Relaxed structures from a DFT study of Ta((CH3)3CN)(N(CH3)2)(NH2) adsorbed on N-terminated ε-TaN(10-11)

They can include metastable forms and reference structures, such as a clean host or a free molecule. Learned potentials proposed many of the starting structures, and made any amorphous part.

A slab (C6H17N87Ta85), relaxed in rev-vdW-DF2 with the first 98 atoms held:
195
Lattice="14.9646 0 0 -5.2147 13.088 0 0 0 27.5" pbc="T T F"
N 11.251 1.442 6
N 1.955 3.312 6
N 7.623 5.182 6
N -1.673 7.051 6
N 3.996 8.921 6
N 9.664 10.791 6
N 0.368 12.661 6
Ta 7.607 0.112 6.553
Ta 13.276 1.981 6.553
Ta 3.98 3.851 6.553
Ta 9.648 5.721 6.553
Ta 0.352 7.59 6.553
Ta 6.02 9.46 6.553
Ta -3.276 11.33 6.553
N 3.023 0.073 6.961
Ta 1.599 1.541 6.961
N 8.692 1.943 6.961
Ta 7.267 3.411 6.961
N -0.604 3.812 6.961
Ta -2.029 5.281 6.961
N 5.064 5.682 6.961
Ta 3.64 7.15 6.961
N 10.732 7.552 6.961
Ta 9.308 9.02 6.961
N 1.436 9.422 6.961
Ta 0.012 10.89 6.961
N 7.105 11.291 6.961
Ta 5.68 12.76 6.961
Ta 4.886 1.101 7.369
Ta 10.555 2.971 7.369
Ta 1.259 4.841 7.369
Ta 6.927 6.711 7.369
Ta -2.369 8.58 7.369
Ta 3.3 10.45 7.369
Ta 8.968 12.32 7.369
N -0.182 1.239 7.922
N 5.487 3.109 7.922
N 11.155 4.979 7.922
N 1.859 6.848 7.922
N 7.527 8.718 7.922
N -1.769 10.588 7.922
N 3.9 12.457 7.922
N 6.716 0.673 8.447
N 12.385 2.542 8.447
N 3.089 4.412 8.447
N 8.757 6.282 8.447
N -0.539 8.151 8.447
N 5.129 10.021 8.447
N -4.167 11.891 8.447
Ta 8.741 1.212 9
Ta -0.555 3.081 9
Ta 5.113 4.951 9
Ta 10.782 6.821 9
Ta 1.486 8.69 9
Ta 7.154 10.56 9
Ta -2.142 12.43 9
Ta 12.029 0.772 9.408
N 4.157 1.173 9.408
Ta 2.733 2.641 9.408
N 9.826 3.043 9.408
Ta 8.401 4.511 9.408
N 0.529 4.912 9.408
Ta -0.895 6.381 9.408
N 6.198 6.782 9.408
Ta 4.773 8.251 9.408
N -3.098 8.652 9.408
Ta 10.442 10.12 9.408
N 2.57 10.521 9.408
Ta 1.146 11.99 9.408
N 8.239 12.391 9.408
Ta 0.352 0.332 9.816
Ta 6.02 2.201 9.816
Ta 11.689 4.071 9.816
Ta 2.393 5.941 9.816
Ta 8.061 7.811 9.816
Ta -1.235 9.68 9.816
Ta 4.433 11.55 9.816
N 10.248 0.469 10.369
N 0.952 2.339 10.369
N 6.62 4.209 10.369
N 12.289 6.078 10.369
N 2.993 7.948 10.369
N 8.661 9.818 10.369
N -0.635 11.688 10.369
N 7.85 1.772 10.894
N -1.446 3.642 10.894
N 4.223 5.512 10.894
N 9.891 7.382 10.894
N 0.595 9.251 10.894
N 6.263 11.121 10.894
N -3.033 12.991 10.894
Ta 4.206 0.442 11.447
Ta 9.875 2.312 11.447
Ta 0.579 4.181 11.447
Ta 6.247 6.051 11.447
Ta -3.049 7.921 11.447
Ta 2.619 9.79 11.447
Ta 8.288 11.66 11.447
Ta 0.254 7.476 11.847
N 7.323 7.894 11.816
N 14.59 0.394 11.858
Ta 13.179 1.867 11.853
N 5.295 2.264 11.856
Ta 3.885 3.738 11.854
N 10.957 4.142 11.865
Ta 9.542 5.611 11.862
N 1.675 6.012 11.864
Ta 5.906 9.349 11.856
N -1.961 9.743 11.859
Ta -3.372 11.214 11.851
N 3.713 11.611 11.862
Ta 2.299 13.081 11.857
Ta 1.486 1.429 12.267
Ta 7.16 3.297 12.263
Ta 12.821 5.171 12.268
Ta 3.534 7.064 12.278
Ta 9.204 8.909 12.257
Ta -0.1 10.775 12.269
Ta 5.568 12.652 12.266
N 11.392 1.582 12.795
N 2.098 3.448 12.796
N 7.758 5.307 12.805
N -1.531 7.183 12.792
N 4.121 9.049 12.814
N 9.807 10.927 12.793
N 0.509 12.786 12.794
N 3.299 0.955 13.334
N -0.326 4.701 13.337
N 5.348 6.566 13.341
N 11.017 8.424 13.343
N 1.723 10.305 13.341
N 7.384 12.184 13.329
N 8.972 2.834 13.367
Ta 5.366 1.587 13.928
Ta 11.039 3.482 13.946
Ta 1.752 5.352 13.938
Ta 7.42 7.192 13.858
Ta -1.884 9.074 13.933
Ta 3.825 10.916 13.934
Ta 9.458 12.822 13.936
Ta 6.997 10.382 14.248
Ta 8.565 1.018 14.273
N 0.763 1.552 14.326
Ta -0.732 2.906 14.275
N 6.408 3.382 14.277
Ta 4.95 4.767 14.291
N 12.071 5.317 14.32
Ta 10.558 6.65 14.299
N 2.795 7.169 14.293
Ta 1.297 8.505 14.26
N 8.488 9.025 14.29
N -0.823 10.898 14.324
Ta -2.322 12.247 14.271
N 4.856 12.758 14.325
Ta 11.957 0.745 14.592
Ta 2.658 2.611 14.595
Ta -0.979 6.349 14.594
Ta 10.366 10.084 14.597
Ta 1.077 11.95 14.596
Ta 8.257 4.422 14.667
Ta 4.795 8.102 14.751
N 6.806 0.692 15.16
N 12.476 2.576 15.16
N 3.178 4.43 15.158
N -0.45 8.17 15.161
N 5.267 10.024 15.15
N -4.076 11.909 15.159
N 8.765 6.376 15.282
Ta 7.041 6.558 16.548
N 5.094 7.134 16.534
N 7.518 4.462 16.76
H 6.777 3.769 16.916
H 2.633 5.998 16.936
H 2.416 7.768 17.053
H 8.605 9.867 17.211
H 6.825 9.706 17.302
H 8.261 4.266 17.442
C 2.828 6.88 17.559
N 7.892 7.933 17.704
C 4.326 7.056 17.823
H 10.022 7.915 17.756
C 7.769 9.376 17.757
H 4.287 9.227 17.991
H 4.659 4.914 18.096
H 9.254 6.37 18.186
C 9.152 7.466 18.276
H 2.297 6.764 18.518
C 4.825 5.854 18.645
C 4.542 8.356 18.613
H 7.808 9.74 18.801
H 5.902 5.949 18.892
H 5.585 8.451 18.944
H 9.209 7.714 19.351
H 3.894 8.363 19.503
H 4.292 5.789 19.606

A slab (C6H17N87Ta85), relaxed in rev-vdW-DF2 with the first 98 atoms held:
195
Lattice="14.9646 0 0 -5.2147 13.088 0 0 0 27.5" pbc="T T F"
N 11.251 1.442 6
N 1.955 3.312 6
N 7.623 5.182 6
N -1.673 7.051 6
N 3.996 8.921 6
N 9.664 10.791 6
N 0.368 12.661 6
Ta 7.607 0.112 6.553
Ta 13.276 1.981 6.553
Ta 3.98 3.851 6.553
Ta 9.648 5.721 6.553
Ta 0.352 7.59 6.553
Ta 6.02 9.46 6.553
Ta -3.276 11.33 6.553
N 3.023 0.073 6.961
Ta 1.599 1.541 6.961
N 8.692 1.943 6.961
Ta 7.267 3.411 6.961
N -0.604 3.812 6.961
Ta -2.029 5.281 6.961
N 5.064 5.682 6.961
Ta 3.64 7.15 6.961
N 10.732 7.552 6.961
Ta 9.308 9.02 6.961
N 1.436 9.422 6.961
Ta 0.012 10.89 6.961
N 7.105 11.291 6.961
Ta 5.68 12.76 6.961
Ta 4.886 1.101 7.369
Ta 10.555 2.971 7.369
Ta 1.259 4.841 7.369
Ta 6.927 6.711 7.369
Ta -2.369 8.58 7.369
Ta 3.3 10.45 7.369
Ta 8.968 12.32 7.369
N -0.182 1.239 7.922
N 5.487 3.109 7.922
N 11.155 4.979 7.922
N 1.859 6.848 7.922
N 7.527 8.718 7.922
N -1.769 10.588 7.922
N 3.9 12.457 7.922
N 6.716 0.673 8.447
N 12.385 2.542 8.447
N 3.089 4.412 8.447
N 8.757 6.282 8.447
N -0.539 8.151 8.447
N 5.129 10.021 8.447
N -4.167 11.891 8.447
Ta 8.741 1.212 9
Ta -0.555 3.081 9
Ta 5.113 4.951 9
Ta 10.782 6.821 9
Ta 1.486 8.69 9
Ta 7.154 10.56 9
Ta -2.142 12.43 9
Ta 12.029 0.772 9.408
N 4.157 1.173 9.408
Ta 2.733 2.641 9.408
N 9.826 3.043 9.408
Ta 8.401 4.511 9.408
N 0.529 4.912 9.408
Ta -0.895 6.381 9.408
N 6.198 6.782 9.408
Ta 4.773 8.251 9.408
N -3.098 8.652 9.408
Ta 10.442 10.12 9.408
N 2.57 10.521 9.408
Ta 1.146 11.99 9.408
N 8.239 12.391 9.408
Ta 0.352 0.332 9.816
Ta 6.02 2.201 9.816
Ta 11.689 4.071 9.816
Ta 2.393 5.941 9.816
Ta 8.061 7.811 9.816
Ta -1.235 9.68 9.816
Ta 4.433 11.55 9.816
N 10.248 0.469 10.369
N 0.952 2.339 10.369
N 6.62 4.209 10.369
N 12.289 6.078 10.369
N 2.993 7.948 10.369
N 8.661 9.818 10.369
N -0.635 11.688 10.369
N 7.85 1.772 10.894
N -1.446 3.642 10.894
N 4.223 5.512 10.894
N 9.891 7.382 10.894
N 0.595 9.251 10.894
N 6.263 11.121 10.894
N -3.033 12.991 10.894
Ta 4.206 0.442 11.447
Ta 9.875 2.312 11.447
Ta 0.579 4.181 11.447
Ta 6.247 6.051 11.447
Ta -3.049 7.921 11.447
Ta 2.619 9.79 11.447
Ta 8.288 11.66 11.447
Ta 9.549 5.606 11.847
N 1.656 6.026 11.815
N 14.592 0.395 11.854
Ta 13.179 1.868 11.852
N 5.288 2.273 11.864
Ta 3.871 3.743 11.863
N 10.97 4.143 11.865
Ta 0.237 7.48 11.855
N 7.336 7.873 11.857
Ta 5.924 9.344 11.851
N -1.955 9.742 11.862
Ta -3.369 11.212 11.855
N 3.707 11.612 11.858
Ta 2.296 13.085 11.854
Ta 1.495 1.431 12.267
Ta 7.152 3.302 12.268
Ta 12.83 5.194 12.278
Ta 3.538 7.039 12.254
Ta 9.197 8.905 12.268
Ta -0.099 10.782 12.266
Ta 5.566 12.646 12.266
N 11.393 1.577 12.795
N 2.087 3.44 12.815
N 7.765 5.312 12.793
N -1.548 7.18 12.814
N 4.139 9.057 12.792
N 9.806 10.916 12.792
N 0.508 12.8 12.795
N 8.97 2.831 13.338
N -0.322 4.695 13.334
N 5.353 6.558 13.344
N 11.02 8.434 13.341
N 1.716 10.31 13.333
N 7.381 12.173 13.333
N 3.303 0.967 13.372
Ta 5.371 1.612 13.944
Ta 11.049 3.482 13.941
Ta 1.758 5.33 13.857
Ta 7.416 7.206 13.93
Ta -1.842 9.047 13.932
Ta 3.79 10.949 13.935
Ta 9.449 12.804 13.923
Ta 8.563 1.036 14.275
N 0.737 1.519 14.278
Ta -0.723 2.894 14.287
N 6.401 3.449 14.322
Ta 4.886 4.782 14.296
N 12.09 5.3 14.299
Ta 10.593 6.634 14.26
N 2.82 7.152 14.281
Ta 1.331 8.508 14.26
N 8.475 9.028 14.324
Ta 6.975 10.377 14.27
N -0.813 10.889 14.323
Ta -2.316 12.239 14.272
N 4.845 12.769 14.326
Ta 11.952 0.738 14.591
Ta 8.318 4.478 14.595
Ta 4.703 8.211 14.598
Ta 10.373 10.081 14.594
Ta 1.073 11.963 14.593
Ta 2.586 2.56 14.698
Ta -0.869 6.234 14.747
N -0.405 8.152 15.146
N 6.805 0.706 15.159
N 12.476 2.557 15.156
N 8.846 6.3 15.161
N 5.221 10.037 15.157
N -4.077 11.911 15.156
N 3.1 4.513 15.268
Ta 1.339 4.659 16.539
N -0.581 5.268 16.533
H 0.05 1.7 16.85
N 1.995 2.591 16.858
H 11.657 5.397 17.078
H 1.377 0.573 17.182
H 3.337 6.304 17.157
C 1.019 1.601 17.361
H 3.975 3.21 17.38
H 12.267 3.752 17.352
N 2.42 6.002 17.508
H -1.87 7.408 17.591
H 3.603 1.503 17.743
C 3.194 2.528 17.738
C 12.267 4.776 17.751
C -1.273 5.328 17.854
H 2.082 6.657 18.215
C -1.313 6.792 18.313
H 0.863 1.737 18.446
H -0.3 7.216 18.392
H -0.533 3.415 18.614
H 11.793 4.779 18.745
H 2.926 2.808 18.774
C -0.487 4.483 18.873
H 0.576 4.797 18.957
H -1.807 6.87 19.294
H -0.903 4.596 19.886

A slab (C6H17N87Ta85), relaxed in rev-vdW-DF2 with the first 98 atoms held:
195
Lattice="14.9646 0 0 -5.2147 13.088 0 0 0 27.5" pbc="T T F"
N 11.251 1.442 6
N 1.955 3.312 6
N 7.623 5.182 6
N -1.673 7.051 6
N 3.996 8.921 6
N 9.664 10.791 6
N 0.368 12.661 6
Ta 7.607 0.112 6.553
Ta 13.276 1.981 6.553
Ta 3.98 3.851 6.553
Ta 9.648 5.721 6.553
Ta 0.352 7.59 6.553
Ta 6.02 9.46 6.553
Ta -3.276 11.33 6.553
N 3.023 0.073 6.961
Ta 1.599 1.541 6.961
N 8.692 1.943 6.961
Ta 7.267 3.411 6.961
N -0.604 3.812 6.961
Ta -2.029 5.281 6.961
N 5.064 5.682 6.961
Ta 3.64 7.15 6.961
N 10.732 7.552 6.961
Ta 9.308 9.02 6.961
N 1.436 9.422 6.961
Ta 0.012 10.89 6.961
N 7.105 11.291 6.961
Ta 5.68 12.76 6.961
Ta 4.886 1.101 7.369
Ta 10.555 2.971 7.369
Ta 1.259 4.841 7.369
Ta 6.927 6.711 7.369
Ta -2.369 8.58 7.369
Ta 3.3 10.45 7.369
Ta 8.968 12.32 7.369
N -0.182 1.239 7.922
N 5.487 3.109 7.922
N 11.155 4.979 7.922
N 1.859 6.848 7.922
N 7.527 8.718 7.922
N -1.769 10.588 7.922
N 3.9 12.457 7.922
N 6.716 0.673 8.447
N 12.385 2.542 8.447
N 3.089 4.412 8.447
N 8.757 6.282 8.447
N -0.539 8.151 8.447
N 5.129 10.021 8.447
N -4.167 11.891 8.447
Ta 8.741 1.212 9
Ta -0.555 3.081 9
Ta 5.113 4.951 9
Ta 10.782 6.821 9
Ta 1.486 8.69 9
Ta 7.154 10.56 9
Ta -2.142 12.43 9
Ta 12.029 0.772 9.408
N 4.157 1.173 9.408
Ta 2.733 2.641 9.408
N 9.826 3.043 9.408
Ta 8.401 4.511 9.408
N 0.529 4.912 9.408
Ta -0.895 6.381 9.408
N 6.198 6.782 9.408
Ta 4.773 8.251 9.408
N -3.098 8.652 9.408
Ta 10.442 10.12 9.408
N 2.57 10.521 9.408
Ta 1.146 11.99 9.408
N 8.239 12.391 9.408
Ta 0.352 0.332 9.816
Ta 6.02 2.201 9.816
Ta 11.689 4.071 9.816
Ta 2.393 5.941 9.816
Ta 8.061 7.811 9.816
Ta -1.235 9.68 9.816
Ta 4.433 11.55 9.816
N 10.248 0.469 10.369
N 0.952 2.339 10.369
N 6.62 4.209 10.369
N 12.289 6.078 10.369
N 2.993 7.948 10.369
N 8.661 9.818 10.369
N -0.635 11.688 10.369
N 7.85 1.772 10.894
N -1.446 3.642 10.894
N 4.223 5.512 10.894
N 9.891 7.382 10.894
N 0.595 9.251 10.894
N 6.263 11.121 10.894
N -3.033 12.991 10.894
Ta 4.206 0.442 11.447
Ta 9.875 2.312 11.447
Ta 0.579 4.181 11.447
Ta 6.247 6.051 11.447
Ta -3.049 7.921 11.447
Ta 2.619 9.79 11.447
Ta 8.288 11.66 11.447
Ta 5.922 9.345 11.847
N -1.973 9.764 11.816
N 14.597 0.393 11.862
Ta 13.182 1.863 11.857
N 5.294 2.264 11.858
Ta 3.883 3.736 11.853
N 10.964 4.134 11.856
Ta 9.553 5.608 11.854
N 1.661 6.011 11.865
Ta 0.246 7.481 11.862
N 7.343 7.882 11.864
Ta -3.39 11.219 11.856
N 3.708 11.612 11.859
Ta 2.296 13.083 11.851
Ta 1.486 1.434 12.266
Ta 7.154 3.299 12.267
Ta 12.829 5.166 12.263
Ta 3.524 7.041 12.268
Ta 9.203 8.934 12.278
Ta -0.092 10.778 12.257
Ta 5.568 12.645 12.269
N 11.392 1.568 12.794
N 2.095 3.451 12.795
N 7.766 5.317 12.796
N -1.538 7.176 12.805
N 4.137 9.053 12.792
N 9.789 10.919 12.814
N 0.511 12.797 12.793
N 3.302 0.965 13.329
N 8.968 2.824 13.334
N 5.343 6.571 13.337
N 11.016 8.435 13.341
N 1.721 10.294 13.342
N 7.391 12.175 13.341
N -0.324 4.703 13.367
Ta 5.377 1.604 13.936
Ta 11.035 3.457 13.928
Ta 1.743 5.351 13.946
Ta 7.421 7.221 13.938
Ta -1.876 9.061 13.858
Ta 3.785 10.943 13.933
Ta 9.494 12.785 13.934
Ta -2.299 12.252 14.248
Ta 8.561 1.029 14.271
N 0.775 1.539 14.325
Ta -0.731 2.887 14.273
N 6.432 3.422 14.326
Ta 4.936 4.776 14.275
N 12.076 5.252 14.277
Ta 10.619 6.637 14.291
N 2.775 7.186 14.32
Ta 1.262 8.52 14.298
N 8.463 9.039 14.292
Ta 6.966 10.375 14.259
N -0.808 10.894 14.29
N 4.845 12.767 14.324
Ta 11.96 0.732 14.596
Ta 2.66 2.615 14.593
Ta 8.327 4.48 14.595
Ta 4.689 8.218 14.594
Ta 1.07 11.954 14.597
Ta -1.038 6.291 14.667
Ta 10.463 9.972 14.752
N 6.807 0.691 15.159
N 12.475 2.561 15.16
N 3.18 4.445 15.16
N 8.847 6.3 15.158
N 5.219 10.04 15.16
N -4.029 11.893 15.151
N -0.531 8.245 15.28
Ta -2.255 8.425 16.547
N 10.762 9 16.532
N -1.776 6.33 16.76
H 12.449 5.636 16.914
H 8.288 7.883 16.92
H 8.092 9.654 17.058
H -0.705 11.74 17.229
H -2.482 11.562 17.323
H -1.033 6.134 17.442
C 8.492 8.755 17.553
N -1.399 9.795 17.706
H 0.731 9.792 17.74
C 9.992 8.91 17.82
C -1.534 11.236 17.772
H 9.977 11.079 18.023
H 10.304 6.761 18.057
H -0.022 8.238 18.164
C -0.132 9.333 18.264
H 7.96 8.634 18.51
C 10.478 7.69 18.623
C 10.222 10.195 18.631
H -1.496 11.59 18.82
H 11.555 7.77 18.873
H -3.7 10.274 18.966
H -0.068 9.573 19.341
H 9.572 10.194 19.52
H 9.942 7.613 19.582

A slab (C6H17N87Ta85), relaxed in rev-vdW-DF2 with the first 98 atoms held:
195
Lattice="14.9646 0 0 -5.2147 13.088 0 0 0 27.5" pbc="T T F"
N 11.251 1.442 6
N 1.955 3.312 6
N 7.623 5.182 6
N -1.673 7.051 6
N 3.996 8.921 6
N 9.664 10.791 6
N 0.368 12.661 6
Ta 7.607 0.112 6.553
Ta 13.276 1.981 6.553
Ta 3.98 3.851 6.553
Ta 9.648 5.721 6.553
Ta 0.352 7.59 6.553
Ta 6.02 9.46 6.553
Ta -3.276 11.33 6.553
N 3.023 0.073 6.961
Ta 1.599 1.541 6.961
N 8.692 1.943 6.961
Ta 7.267 3.411 6.961
N -0.604 3.812 6.961
Ta -2.029 5.281 6.961
N 5.064 5.682 6.961
Ta 3.64 7.15 6.961
N 10.732 7.552 6.961
Ta 9.308 9.02 6.961
N 1.436 9.422 6.961
Ta 0.012 10.89 6.961
N 7.105 11.291 6.961
Ta 5.68 12.76 6.961
Ta 4.886 1.101 7.369
Ta 10.555 2.971 7.369
Ta 1.259 4.841 7.369
Ta 6.927 6.711 7.369
Ta -2.369 8.58 7.369
Ta 3.3 10.45 7.369
Ta 8.968 12.32 7.369
N -0.182 1.239 7.922
N 5.487 3.109 7.922
N 11.155 4.979 7.922
N 1.859 6.848 7.922
N 7.527 8.718 7.922
N -1.769 10.588 7.922
N 3.9 12.457 7.922
N 6.716 0.673 8.447
N 12.385 2.542 8.447
N 3.089 4.412 8.447
N 8.757 6.282 8.447
N -0.539 8.151 8.447
N 5.129 10.021 8.447
N -4.167 11.891 8.447
Ta 8.741 1.212 9
Ta -0.555 3.081 9
Ta 5.113 4.951 9
Ta 10.782 6.821 9
Ta 1.486 8.69 9
Ta 7.154 10.56 9
Ta -2.142 12.43 9
Ta 12.029 0.772 9.408
N 4.157 1.173 9.408
Ta 2.733 2.641 9.408
N 9.826 3.043 9.408
Ta 8.401 4.511 9.408
N 0.529 4.912 9.408
Ta -0.895 6.381 9.408
N 6.198 6.782 9.408
Ta 4.773 8.251 9.408
N -3.098 8.652 9.408
Ta 10.442 10.12 9.408
N 2.57 10.521 9.408
Ta 1.146 11.99 9.408
N 8.239 12.391 9.408
Ta 0.352 0.332 9.816
Ta 6.02 2.201 9.816
Ta 11.689 4.071 9.816
Ta 2.393 5.941 9.816
Ta 8.061 7.811 9.816
Ta -1.235 9.68 9.816
Ta 4.433 11.55 9.816
N 10.248 0.469 10.369
N 0.952 2.339 10.369
N 6.62 4.209 10.369
N 12.289 6.078 10.369
N 2.993 7.948 10.369
N 8.661 9.818 10.369
N -0.635 11.688 10.369
N 7.85 1.772 10.894
N -1.446 3.642 10.894
N 4.223 5.512 10.894
N 9.891 7.382 10.894
N 0.595 9.251 10.894
N 6.263 11.121 10.894
N -3.033 12.991 10.894
Ta 4.206 0.442 11.447
Ta 9.875 2.312 11.447
Ta 0.579 4.181 11.447
Ta 6.247 6.051 11.447
Ta -3.049 7.921 11.447
Ta 2.619 9.79 11.447
Ta 8.288 11.66 11.447
N 14.588 0.392 11.843
Ta 13.172 1.867 11.849
Ta -3.365 11.212 11.848
N 3.708 11.638 11.84
Ta 7.503 0.006 11.854
N 5.294 2.267 11.851
Ta 3.881 3.737 11.852
N 10.963 4.132 11.861
Ta 9.55 5.6 11.855
N 1.671 6.001 11.856
Ta 0.259 7.472 11.854
N 7.336 7.874 11.863
Ta 5.93 9.354 11.871
N -1.957 9.739 11.857
Ta 1.49 1.43 12.264
Ta 7.153 3.296 12.272
Ta 12.82 5.167 12.268
Ta 3.527 7.036 12.269
Ta 9.201 8.902 12.266
Ta -0.106 10.778 12.266
Ta 5.577 12.661 12.278
N 11.385 1.585 12.778
N 2.095 3.445 12.793
N 7.76 5.311 12.798
N -1.529 7.182 12.795
N 4.127 9.052 12.791
N 9.815 10.916 12.782
N 0.504 12.787 12.802
N 3.304 0.962 13.334
N -0.327 4.701 13.331
N 11.013 8.426 13.335
N 1.704 10.309 13.336
N 8.961 2.802 13.351
N 5.342 6.587 13.354
N 7.416 12.171 13.371
Ta 5.371 1.601 13.925
Ta 11.058 3.44 13.94
Ta 1.749 5.343 13.935
Ta 7.416 7.215 13.946
Ta -1.874 9.076 13.933
Ta 3.728 10.94 13.865
Ta 9.494 12.807 13.899
N 0.771 1.545 14.323
Ta -0.726 2.895 14.253
N 6.427 3.427 14.328
Ta 4.931 4.779 14.273
N 12.104 5.282 14.324
Ta 10.601 6.631 14.274
N 2.815 7.15 14.337
Ta 1.313 8.505 14.276
N 8.492 9.022 14.33
Ta 7.014 10.376 14.295
N -0.824 10.891 14.325
Ta -2.308 12.255 14.27
N 4.876 12.748 14.298
Ta 8.573 1.073 14.411
Ta 2.649 2.618 14.599
Ta 8.329 4.47 14.597
Ta -0.971 6.347 14.595
Ta 4.675 8.239 14.585
Ta 10.373 10.084 14.587
Ta 1.052 11.954 14.6
Ta 11.999 0.679 14.711
N -4.066 11.915 15.15
N 6.721 0.704 15.167
N 12.505 2.559 15.159
N 3.179 4.438 15.164
N 8.847 6.304 15.161
N -0.444 8.174 15.157
N 5.186 10.131 15.267
Ta 4.822 11.897 16.301
N 6.685 12.662 16.456
N 8.949 0.602 16.672
H 14.657 0.036 16.774
H 7.988 0.624 17.021
H 9.481 1.359 17.111
H 8.502 10.78 17.13
H 13.722 1.454 17.343
H 4.879 8.92 17.366
C 13.991 0.41 17.565
C 7.52 12.632 17.704
H 3.16 8.988 17.895
N 4.194 10.851 17.915
C 7.925 11.178 17.983
C 4.175 9.396 18.065
H 7.04 10.541 18.134
H 14.555 0.392 18.511
H 11.586 1.131 18.659
C 11.903 0.098 18.872
H 8.559 11.117 18.881
C 3.465 11.443 19.038
H 3.443 12.537 18.968
H 4.484 9.109 19.087
H 2.422 11.075 19.064
H 5.802 12.566 19.062
H 12.509 0.112 19.79
H 3.937 11.169 20.001
